Relaxed structures: F-43m TiPtSn(110) on P42/nmc ZrO2(100)

2 cells of TiPtSn(110) on 3 of ZrO2(100), with [001] along [011]; the film is strained by +3.1% and +0.8% in the plane and −1.7% along its normal. The learned potential PET-MAD placed the film on the substrate, for up to three pairs of terminations. DFT then relaxed up to 6 Å on each side of the interface, with the rest of the substrate held and the rest of the film rigid, and the same atoms of each slab alone.

The interface (66 O, 22 Pt, 22 Sn, 22 Ti and 33 Zr atoms), relaxed in r2SCAN+rVV10:
165
Lattice="3.5958 5.2012 0 -7.1917 5.2012 0 0 0 56" pbc="T T F"
O -1.799 3.429 6.922
O 1.797 3.429 6.922
O -5.395 6.178 6.867
O -1.799 6.178 6.867
O 1.797 6.178 6.867
O -1.799 8.63 6.922
Zr 0 2.107 7.206
Zr -3.596 7.309 7.206
Zr 0 7.309 7.206
Zr -5.393 4.759 8.472
Zr -1.797 4.759 8.472
Zr 1.799 4.759 8.472
O 0.001 0.749 8.726
O -3.594 5.95 8.726
O 0.001 5.95 8.726
O -3.597 3.389 8.759
O -0.001 3.389 8.759
O -3.597 8.59 8.759
O -5.396 4.185 10.536
O -1.8 4.185 10.536
O 1.796 4.185 10.536
O -1.797 1.598 10.69
Zr 0.003 2.546 10.693
O -5.393 6.799 10.69
O -1.797 6.799 10.69
Zr -3.593 7.747 10.693
Zr 0.003 7.747 10.693
O 0 1.041 12.378
O -3.596 3.642 12.378
O 0 3.642 12.378
Zr -5.394 5.201 12.378
Zr -1.798 5.201 12.378
Zr 1.798 5.201 12.378
O -3.596 6.242 12.378
O 0 6.242 12.378
O -3.596 8.843 12.378
O -1.798 1.56 14.176
Zr -3.596 2.601 14.176
Zr 0 2.601 14.176
O -5.394 4.16 14.176
O -1.798 4.16 14.176
O 1.798 4.16 14.176
O -5.394 6.761 14.176
O -1.798 6.761 14.176
Zr -3.596 7.802 14.176
O 0 1.041 15.973
O -3.596 3.642 15.973
O 0 3.642 15.973
Zr -5.394 5.201 15.973
Zr -1.798 5.201 15.973
Zr 1.798 5.201 15.973
O -3.596 6.242 15.973
O 0 6.242 15.973
O -3.596 8.843 15.973
O -1.798 1.56 17.771
Zr -3.596 2.601 17.771
Zr 0 2.601 17.771
O -5.394 4.16 17.771
O -1.798 4.16 17.771
O 1.798 4.16 17.771
O -5.394 6.761 17.771
O -1.798 6.761 17.771
Zr -3.596 7.802 17.771
O 0 1.041 19.569
O -3.596 3.642 19.569
O 0 3.642 19.569
Zr -5.394 5.201 19.569
Zr -1.798 5.201 19.569
Zr 1.798 5.201 19.569
O -3.596 6.242 19.569
O 0 6.242 19.569
O -3.596 8.843 19.569
O -5.438 6.801 21.203
O -1.861 4.122 21.28
Zr -3.681 7.749 21.311
O -1.734 1.547 21.426
Zr -3.539 2.598 21.368
Zr 0.006 2.658 21.405
O -5.183 4.162 21.416
O 1.703 4.176 21.423
O -1.82 6.731 21.42
O -3.533 8.923 23.024
Zr -1.82 5.197 23.063
O -0.005 6.21 23.081
O -3.745 6.303 23.099
O -0.35 3.63 23.25
O 0.245 1.047 23.306
O -3.357 3.652 23.32
Zr -5.321 4.96 23.3
Zr 1.927 5.226 23.282
O -1.802 1.552 24.701
O 1.82 3.721 24.704
Zr -3.599 7.719 24.747
O -1.887 6.321 24.85
Zr -0.199 7.445 24.841
O -1.781 8.865 24.838
Zr 0.129 2.435 24.992
O -5.159 6.424 25.457
O -0.92 3.871 25.995
Ti -5.107 6.079 27.36
Ti -1.407 3.448 27.642
Sn -3.274 8.769 27.559
Pt -0.405 1.023 27.724
Pt -4.107 3.562 27.701
Sn 0.511 6.236 27.677
Ti 2.21 4.835 29.726
Pt -0.499 4.87 29.711
Sn -3.186 4.97 29.723
Ti -1.422 7.468 29.681
Sn 0.467 2.341 29.799
Pt -4.082 7.475 29.756
Pt -4.085 3.572 31.849
Ti -1.403 3.566 31.848
Pt -0.499 0.956 31.876
Ti -4.991 6.153 31.864
Sn 0.405 6.217 31.856
Sn -3.177 8.812 31.875
Sn 0.407 2.299 33.998
Sn -3.189 4.899 33.998
Pt -0.494 4.864 33.999
Ti 2.2 4.868 33.998
Pt -4.089 7.464 33.999
Ti -1.396 7.468 33.998
Pt -0.494 0.963 36.146
Pt -4.089 3.563 36.146
Ti -1.396 3.567 36.146
Ti -4.992 6.168 36.146
Sn 0.407 6.199 36.146
Sn -3.189 8.8 36.146
Sn 0.407 2.299 38.294
Sn -3.189 4.899 38.294
Pt -0.494 4.864 38.294
Ti 2.2 4.868 38.294
Pt -4.089 7.464 38.294
Ti -1.396 7.468 38.294
Pt -0.494 0.963 40.442
Pt -4.089 3.563 40.442
Ti -1.396 3.567 40.442
Ti -4.992 6.168 40.442
Sn 0.407 6.199 40.441
Sn -3.189 8.8 40.441
Sn 0.407 2.299 42.589
Sn -3.189 4.899 42.589
Pt -0.494 4.864 42.59
Ti 2.2 4.868 42.589
Pt -4.089 7.464 42.59
Ti -1.396 7.468 42.589
Pt -0.496 0.961 44.723
Pt -4.092 3.562 44.723
Ti -1.4 3.565 44.708
Ti -4.995 6.166 44.708
Sn 0.403 6.198 44.737
Sn -3.192 8.798 44.737
Sn 0.417 2.326 46.821
Sn -3.179 4.926 46.821
Pt -0.511 4.851 46.87
Ti 2.188 4.856 46.899
Pt -4.106 7.452 46.87
Ti -1.408 7.456 46.899
Pt -0.534 0.924 48.848
Ti -1.495 3.434 48.847
Pt -4.13 3.524 48.848
Ti -5.091 6.035 48.847
Sn 0.338 6.124 49.157
Sn -3.258 8.724 49.157

The strained slab of F-43m TiPtSn(110) alone (22 Pt, 22 Sn and 22 Ti atoms), relaxed in r2SCAN+rVV10:
66
Lattice="3.5958 5.2012 0 -7.1917 5.2012 0 0 0 35.84" pbc="T T F"
Sn 0.348 5.901 7.007
Sn -3.248 8.502 7.006
Ti -1.423 3.301 7.348
Ti -5.018 5.902 7.348
Pt -0.479 0.776 7.38
Pt -4.075 3.376 7.38
Pt -0.469 4.653 9.341
Ti 2.241 4.67 9.296
Pt -4.065 7.254 9.341
Ti -1.355 7.271 9.296
Sn 0.467 2.146 9.4
Sn -3.129 4.746 9.4
Pt -0.451 0.776 11.501
Pt -4.047 3.377 11.501
Ti -1.36 3.366 11.499
Ti -4.956 5.966 11.499
Sn 0.45 6.018 11.47
Sn -3.146 8.619 11.47
Sn 0.453 2.116 13.626
Sn -3.143 4.717 13.626
Pt -0.447 4.681 13.627
Ti 2.246 4.685 13.627
Pt -4.043 7.282 13.627
Ti -1.35 7.286 13.627
Pt -0.447 0.78 15.775
Pt -4.043 3.381 15.775
Ti -1.35 3.385 15.774
Ti -4.946 5.985 15.774
Sn 0.453 6.017 15.774
Sn -3.143 8.617 15.774
Sn 0.453 2.116 17.922
Sn -3.143 4.717 17.922
Pt -0.447 4.681 17.922
Ti 2.246 4.685 17.922
Pt -4.043 7.282 17.922
Ti -1.35 7.286 17.922
Pt -0.447 0.78 20.07
Pt -4.043 3.381 20.07
Ti -1.35 3.385 20.07
Ti -4.946 5.985 20.07
Sn 0.453 6.017 20.07
Sn -3.143 8.617 20.07
Sn 0.453 2.116 22.217
Sn -3.143 4.717 22.217
Pt -0.447 4.681 22.218
Ti 2.246 4.685 22.218
Pt -4.043 7.282 22.218
Ti -1.35 7.286 22.218
Ti -1.353 3.382 24.337
Ti -4.949 5.983 24.337
Pt -0.45 0.779 24.351
Pt -4.046 3.379 24.351
Sn 0.45 6.015 24.365
Sn -3.146 8.616 24.365
Sn 0.463 2.143 26.449
Sn -3.133 4.744 26.449
Pt -0.465 4.668 26.498
Ti 2.234 4.673 26.527
Pt -4.06 7.269 26.498
Ti -1.362 7.274 26.527
Pt -0.488 0.741 28.477
Pt -4.084 3.342 28.477
Ti -1.449 3.252 28.476
Ti -5.044 5.852 28.476
Sn 0.384 5.941 28.785
Sn -3.212 8.542 28.785
